Relaxed structures: Fm-3m SrO(100) on R-3m KLaO2(10-14)

2 cells of SrO(100) on 1 of KLaO2(10-14), with [011] along [1-210]; the film is strained by +3.0% and +1.7% in the plane and −1.0% along its normal. The learned potential PET-MAD placed the film on the substrate, for up to three pairs of terminations. DFT then relaxed up to 6 Å on each side of the interface, with the rest of the substrate held and the rest of the film rigid, and the same atoms of each slab alone.

The interface (7 K, 7 La, 28 O and 14 Sr atoms), relaxed in r2SCAN+rVV10:
56
Lattice="3.7033 0 0 0 7.5034 0 0 0 48" pbc="T T F"
K 0.004 4.115 7.162
La 3.703 0.26 7.322
O 1.85 6.309 7.257
O 1.851 1.926 7.507
O 0.002 0.546 9.657
La 1.849 2.17 9.862
K 1.853 5.883 9.923
O 3.702 3.742 10.103
O 1.852 2.35 12.337
K 0 0.192 12.533
La 0 3.944 12.533
O 1.852 5.538 12.728
O 0 4.178 14.973
K 1.852 2.02 15.168
La 1.852 5.772 15.168
O 0 7.366 15.363
O 1.852 6.005 17.608
La 0 0.096 17.803
K 0 3.848 17.803
O 1.852 1.69 17.999
O 0.002 0.317 20.233
La 1.851 1.907 20.449
K 1.858 5.648 20.404
O 0.001 3.48 20.619
O 1.853 2.127 22.957
K 0.002 7.437 22.969
La 0 3.792 23.064
O 1.852 5.316 23.147
O 0.001 3.695 25.539
Sr 1.852 1.787 25.569
Sr 1.853 5.672 25.614
O 0 7.482 25.683
O 1.853 1.856 28.124
Sr 0.001 3.715 28.122
O 1.853 5.58 28.142
Sr 0.002 7.479 28.157
Sr 1.854 1.843 30.678
O 0.002 3.719 30.678
Sr 1.854 5.595 30.678
O 0.002 7.471 30.678
O 1.854 1.843 33.227
Sr 0.002 3.719 33.227
O 1.854 5.595 33.227
Sr 0.002 7.471 33.227
Sr 1.854 1.843 35.776
O 0.002 3.719 35.776
Sr 1.854 5.595 35.776
O 0.002 7.471 35.776
O 1.85 1.843 38.331
Sr 0.004 3.722 38.327
O 1.85 5.595 38.331
Sr 0.004 7.474 38.327
Sr 1.852 1.844 40.839
O 0 3.713 40.78
Sr 1.852 5.596 40.839
O 0 7.464 40.78

The strained slab of Fm-3m SrO(100) alone (14 O and 14 Sr atoms), relaxed in r2SCAN+rVV10:
28
Lattice="3.7033 0 0 0 7.5034 0 0 0 28.8" pbc="T T F"
Sr 1.855 1.839 6.799
Sr 1.855 5.591 6.799
O 0.003 3.711 6.851
O 0.003 7.463 6.851
O 1.855 1.838 9.285
Sr 0.003 3.714 9.31
O 1.855 5.59 9.285
Sr 0.003 7.466 9.31
Sr 1.856 1.838 11.851
O 0.004 3.714 11.851
Sr 1.856 5.59 11.851
O 0.004 7.466 11.851
O 1.856 1.838 14.4
Sr 0.004 3.714 14.4
O 1.856 5.59 14.4
Sr 0.004 7.466 14.4
Sr 1.856 1.838 16.949
O 0.004 3.714 16.949
Sr 1.856 5.59 16.949
O 0.004 7.466 16.949
O 1.852 1.838 19.504
Sr 0.006 3.717 19.5
O 1.852 5.59 19.504
Sr 0.006 7.469 19.5
Sr 1.854 1.839 22.012
O 0.002 3.708 21.954
Sr 1.854 5.591 22.012
O 0.002 7.459 21.954
